Relaxed structures: C2/m Al2O3(100) on F-43m GaAs(110)

4 cells of Al2O3(100) on 3 of GaAs(110), with [001] along [001]; the film is strained by +3.2% and +0.7% in the plane and −1.8% along its normal. The learned potential PET-MAD placed the film on the substrate, for up to three pairs of terminations. DFT then relaxed up to 6 Å on each side of the interface, with the rest of the substrate held and the rest of the film rigid, and the same atoms of each slab alone.

The interface (64 Al, 36 As, 36 Ga and 96 O atoms), relaxed in r2SCAN+rVV10:
232
Lattice="0 5.6497 0 -11.9848 0 0 0 0 60.48" pbc="T T F"
As -7.998 1.229 7.302
As -4.003 1.229 7.302
As -0.008 1.229 7.302
Ga -9.995 2.421 7.971
Ga -6 2.421 7.971
Ga -2.005 2.421 7.971
Ga -7.991 0.015 9.456
Ga -3.996 0.015 9.456
Ga -0.001 0.015 9.456
As -9.99 4.246 9.556
As -5.995 4.246 9.556
As -2 4.246 9.556
As -7.991 1.387 11.521
As -3.996 1.387 11.521
As -0.001 1.387 11.521
Ga -9.987 2.811 11.553
Ga -5.992 2.811 11.553
Ga -1.998 2.811 11.553
Ga -7.99 0 13.535
Ga -3.995 0 13.535
Ga 0 0 13.535
As -9.987 4.237 13.535
As -5.992 4.237 13.535
As -1.997 4.237 13.535
As -7.99 1.412 15.532
As -3.995 1.412 15.532
As 0 1.412 15.532
Ga -9.987 2.825 15.532
Ga -5.992 2.825 15.532
Ga -1.997 2.825 15.532
Ga -7.99 0 17.53
Ga -3.995 0 17.53
Ga 0 0 17.53
As -9.987 4.237 17.53
As -5.992 4.237 17.53
As -1.997 4.237 17.53
As -7.99 1.412 19.527
As -3.995 1.412 19.527
As 0 1.412 19.527
Ga -9.987 2.825 19.527
Ga -5.992 2.825 19.527
Ga -1.997 2.825 19.527
Ga -7.99 0 21.525
Ga -3.995 0 21.525
Ga 0 0 21.525
As -9.987 4.237 21.525
As -5.992 4.237 21.525
As -1.997 4.237 21.525
As -7.99 1.412 23.522
As -3.995 1.412 23.522
As 0 1.412 23.522
Ga -9.987 2.825 23.522
Ga -5.992 2.825 23.522
Ga -1.997 2.825 23.522
As -9.987 4.221 25.535
As -5.99 4.219 25.539
As -1.996 4.225 25.524
Ga -11.981 5.643 25.508
Ga -7.987 5.637 25.502
Ga -3.997 5.641 25.506
As -11.978 1.43 27.511
As -7.985 1.434 27.494
As -4 1.431 27.506
Ga -1.998 2.849 27.565
Ga -9.975 2.85 27.587
Ga -5.997 2.851 27.597
Ga -11.977 5.278 29.124
Ga -7.985 5.306 29.115
Ga -3.998 5.285 29.12
As -9.959 4.078 29.719
As -6.007 4.086 29.729
As -2.002 4.059 29.696
O -7.847 2.427 32.527
O -7.85 4.894 32.546
O -10.865 2.427 32.576
O -4.815 2.427 32.558
O -1.842 2.428 32.609
O -10.873 4.888 32.608
O -4.806 4.891 32.585
O -1.84 4.883 32.645
Al -9.353 3.646 32.748
Al -6.333 3.645 32.727
Al -3.332 3.646 32.819
Al -0.358 3.644 32.838
Al -10.845 0.84 33.403
Al -7.843 0.84 33.364
Al -4.836 0.84 33.389
Al -1.846 0.839 33.426
O -9.334 0.859 34.345
O -6.345 0.858 34.336
O -3.351 0.862 34.373
O -0.346 0.862 34.38
O -9.339 3.633 34.578
O -6.342 3.634 34.563
O -3.347 3.631 34.627
O -0.349 3.63 34.641
Al -10.821 3.67 35.535
Al -7.837 3.669 35.499
Al -4.86 3.67 35.522
Al -1.851 3.67 35.556
Al -0.346 0.75 36.236
Al -9.332 0.755 36.221
Al -6.346 0.756 36.217
Al -3.352 0.751 36.233
O -10.825 5.248 36.29
O -7.838 5.244 36.272
O -4.856 5.247 36.284
O -1.85 5.25 36.301
O -10.825 2.111 36.408
O -7.838 2.116 36.396
O -4.855 2.113 36.404
O -1.85 2.108 36.415
O -9.338 0.924 38.139
O -6.342 0.924 38.139
O -3.346 0.924 38.139
O -0.35 0.924 38.139
Al -10.837 2.289 38.304
Al -7.841 2.289 38.304
Al -4.845 2.289 38.304
Al -1.848 2.289 38.304
O -9.339 3.455 38.271
O -6.343 3.455 38.271
O -3.346 3.455 38.271
O -0.35 3.455 38.271
Al -9.338 5.029 39.056
Al -6.342 5.029 39.056
Al -3.346 5.029 39.056
Al -0.35 5.029 39.056
O -10.836 5.083 39.995
O -7.84 5.083 39.995
O -4.844 5.083 39.995
O -1.848 5.083 39.995
O -10.838 2.164 40.152
O -7.841 2.164 40.152
O -4.845 2.164 40.152
O -1.849 2.164 40.152
Al -9.34 2.218 41.091
Al -6.343 2.218 41.091
Al -3.347 2.218 41.091
Al -0.351 2.218 41.091
Al -10.838 4.958 41.844
Al -7.842 4.958 41.844
Al -4.845 4.958 41.844
Al -1.849 4.958 41.844
O -9.34 3.792 41.875
O -6.344 3.792 41.875
O -3.347 3.792 41.875
O -0.351 3.792 41.875
O -9.34 0.674 42.008
O -6.344 0.674 42.008
O -3.347 0.674 42.008
O -0.351 0.674 42.008
O -10.836 5.138 43.741
O -7.84 5.138 43.741
O -4.844 5.138 43.741
O -1.848 5.138 43.741
Al -9.339 0.854 43.906
Al -6.343 0.854 43.906
Al -3.346 0.854 43.906
Al -0.35 0.854 43.906
O -10.837 2.019 43.873
O -7.841 2.019 43.873
O -4.844 2.019 43.873
O -1.848 2.019 43.873
Al -10.836 3.594 44.658
Al -7.84 3.594 44.658
Al -4.844 3.594 44.658
Al -1.848 3.594 44.658
O -9.338 3.647 45.597
O -6.342 3.647 45.597
O -3.346 3.647 45.597
O -0.35 3.647 45.597
O -9.339 0.729 45.754
O -6.343 0.729 45.754
O -3.347 0.729 45.754
O -0.351 0.729 45.754
Al -10.838 0.783 46.692
Al -7.841 0.783 46.692
Al -4.845 0.783 46.692
Al -1.849 0.783 46.692
Al -9.34 3.523 47.445
Al -6.344 3.523 47.445
Al -3.347 3.523 47.445
Al -0.351 3.523 47.445
O -10.838 2.357 47.477
O -7.842 2.357 47.477
O -4.845 2.357 47.477
O -1.849 2.357 47.477
O -10.838 4.888 47.61
O -7.842 4.888 47.61
O -4.845 4.888 47.61
O -1.849 4.888 47.61
O -9.34 3.696 49.335
O -6.344 3.696 49.335
O -3.348 3.696 49.335
O -0.352 3.696 49.335
O -9.341 0.555 49.448
O -6.345 0.555 49.448
O -3.348 0.555 49.448
O -0.352 0.555 49.448
Al -10.839 5.053 49.53
Al -7.843 5.053 49.53
Al -4.846 5.053 49.53
Al -1.85 5.053 49.53
Al -9.34 2.136 50.201
Al -6.344 2.136 50.201
Al -3.348 2.136 50.201
Al -0.352 2.136 50.201
O -10.838 2.172 51.122
O -7.842 2.172 51.122
O -4.846 2.172 51.122
O -1.849 2.172 51.122
O -10.839 4.947 51.401
O -7.843 4.947 51.401
O -4.846 4.947 51.401
O -1.85 4.947 51.401
Al -9.341 4.964 52.374
Al -6.344 4.964 52.374
Al -3.348 4.964 52.374
Al -0.352 4.964 52.374
Al -10.839 2.149 52.933
Al -7.842 2.149 52.933
Al -4.846 2.149 52.933
Al -1.85 2.149 52.933
O -9.342 0.927 53.159
O -6.345 0.927 53.159
O -3.349 0.927 53.159
O -0.353 0.927 53.159
O -9.341 3.36 53.181
O -6.345 3.36 53.181
O -3.348 3.36 53.181
O -0.352 3.36 53.181

The strained slab of C2/m Al2O3(100) alone (64 Al and 96 O atoms), relaxed in r2SCAN+rVV10:
160
Lattice="0 5.6497 0 -11.9848 0 0 0 0 34.56" pbc="T T F"
O -10.836 2.442 6.974
O -7.84 2.442 6.974
O -4.843 2.442 6.974
O -1.847 2.442 6.974
O -10.835 4.882 6.998
O -7.839 4.881 6.998
O -4.843 4.881 6.998
O -1.847 4.881 6.998
Al -9.338 3.657 7.219
Al -6.341 3.657 7.219
Al -3.345 3.657 7.219
Al -0.349 3.657 7.219
Al -10.835 0.842 7.783
Al -7.839 0.842 7.783
Al -4.843 0.842 7.783
Al -1.847 0.842 7.783
O -9.337 0.861 8.755
O -6.341 0.861 8.755
O -3.345 0.861 8.755
O -0.349 0.861 8.755
O -9.338 3.635 9.028
O -6.342 3.635 9.028
O -3.345 3.635 9.028
O -0.349 3.635 9.028
Al -10.836 3.673 9.95
Al -7.84 3.673 9.95
Al -4.843 3.673 9.95
Al -1.847 3.673 9.95
Al -9.338 0.756 10.629
Al -6.342 0.756 10.629
Al -3.345 0.756 10.629
Al -0.349 0.756 10.629
O -10.836 5.253 10.697
O -7.84 5.253 10.697
O -4.844 5.253 10.697
O -1.847 5.253 10.697
O -10.836 2.111 10.815
O -7.84 2.111 10.815
O -4.844 2.111 10.815
O -1.848 2.111 10.815
O -9.338 0.922 12.546
O -6.341 0.922 12.546
O -3.345 0.922 12.546
O -0.349 0.922 12.546
Al -10.836 2.288 12.711
Al -7.84 2.288 12.711
Al -4.844 2.288 12.711
Al -1.848 2.288 12.711
O -9.338 3.453 12.678
O -6.342 3.453 12.678
O -3.346 3.453 12.678
O -0.349 3.453 12.678
Al -9.338 5.027 13.463
Al -6.342 5.027 13.463
Al -3.345 5.027 13.463
Al -0.349 5.027 13.463
O -10.836 5.081 14.402
O -7.84 5.081 14.402
O -4.843 5.081 14.402
O -1.847 5.081 14.402
O -10.837 2.163 14.559
O -7.841 2.163 14.559
O -4.845 2.163 14.559
O -1.848 2.163 14.559
Al -9.339 2.216 15.498
Al -6.343 2.216 15.498
Al -3.347 2.216 15.498
Al -0.35 2.216 15.498
O -9.339 3.791 16.282
O -6.343 3.791 16.282
O -3.347 3.791 16.282
O -0.351 3.791 16.282
Al -10.837 4.956 16.25
Al -7.841 4.956 16.25
Al -4.845 4.956 16.25
Al -1.849 4.956 16.25
O -9.339 0.672 16.415
O -6.343 0.672 16.415
O -3.347 0.672 16.415
O -0.351 0.672 16.415
O -10.836 5.136 18.148
O -7.84 5.136 18.148
O -4.843 5.136 18.148
O -1.847 5.136 18.148
Al -9.338 0.853 18.312
Al -6.342 0.853 18.312
Al -3.346 0.853 18.312
Al -0.35 0.853 18.312
O -10.836 2.018 18.28
O -7.84 2.018 18.28
O -4.844 2.018 18.28
O -1.848 2.018 18.28
Al -10.836 3.592 19.065
Al -7.84 3.592 19.065
Al -4.843 3.592 19.065
Al -1.847 3.592 19.065
O -9.338 3.646 20.004
O -6.341 3.646 20.004
O -3.345 3.646 20.004
O -0.349 3.646 20.004
O -9.339 0.728 20.16
O -6.343 0.728 20.16
O -3.346 0.728 20.16
O -0.35 0.728 20.16
Al -10.837 0.781 21.099
Al -7.841 0.781 21.099
Al -4.845 0.781 21.099
Al -1.848 0.781 21.099
O -10.837 2.356 21.884
O -7.841 2.356 21.884
O -4.845 2.356 21.884
O -1.849 2.356 21.884
Al -9.339 3.521 21.852
Al -6.343 3.521 21.852
Al -3.347 3.521 21.852
Al -0.351 3.521 21.852
O -10.837 4.887 22.016
O -7.841 4.887 22.016
O -4.845 4.887 22.016
O -1.849 4.887 22.016
O -9.34 3.695 23.742
O -6.343 3.695 23.742
O -3.347 3.695 23.742
O -0.351 3.695 23.742
O -9.34 0.554 23.855
O -6.344 0.554 23.855
O -3.348 0.554 23.855
O -0.351 0.554 23.855
Al -10.838 5.051 23.936
Al -7.842 5.051 23.936
Al -4.846 5.051 23.936
Al -1.85 5.051 23.936
Al -9.34 2.135 24.608
Al -6.343 2.135 24.608
Al -3.347 2.135 24.608
Al -0.351 2.135 24.608
O -10.838 2.171 25.528
O -7.841 2.171 25.528
O -4.845 2.171 25.528
O -1.849 2.171 25.528
O -10.838 4.946 25.808
O -7.842 4.946 25.808
O -4.846 4.946 25.808
O -1.85 4.946 25.808
Al -9.34 4.962 26.781
Al -6.344 4.962 26.781
Al -3.348 4.962 26.781
Al -0.351 4.962 26.781
Al -10.838 2.148 27.339
Al -7.842 2.148 27.339
Al -4.846 2.148 27.339
Al -1.849 2.148 27.339
O -9.341 0.926 27.566
O -6.345 0.926 27.566
O -3.349 0.926 27.566
O -0.352 0.926 27.566
O -9.34 3.359 27.588
O -6.344 3.359 27.588
O -3.348 3.359 27.588
O -0.352 3.359 27.588
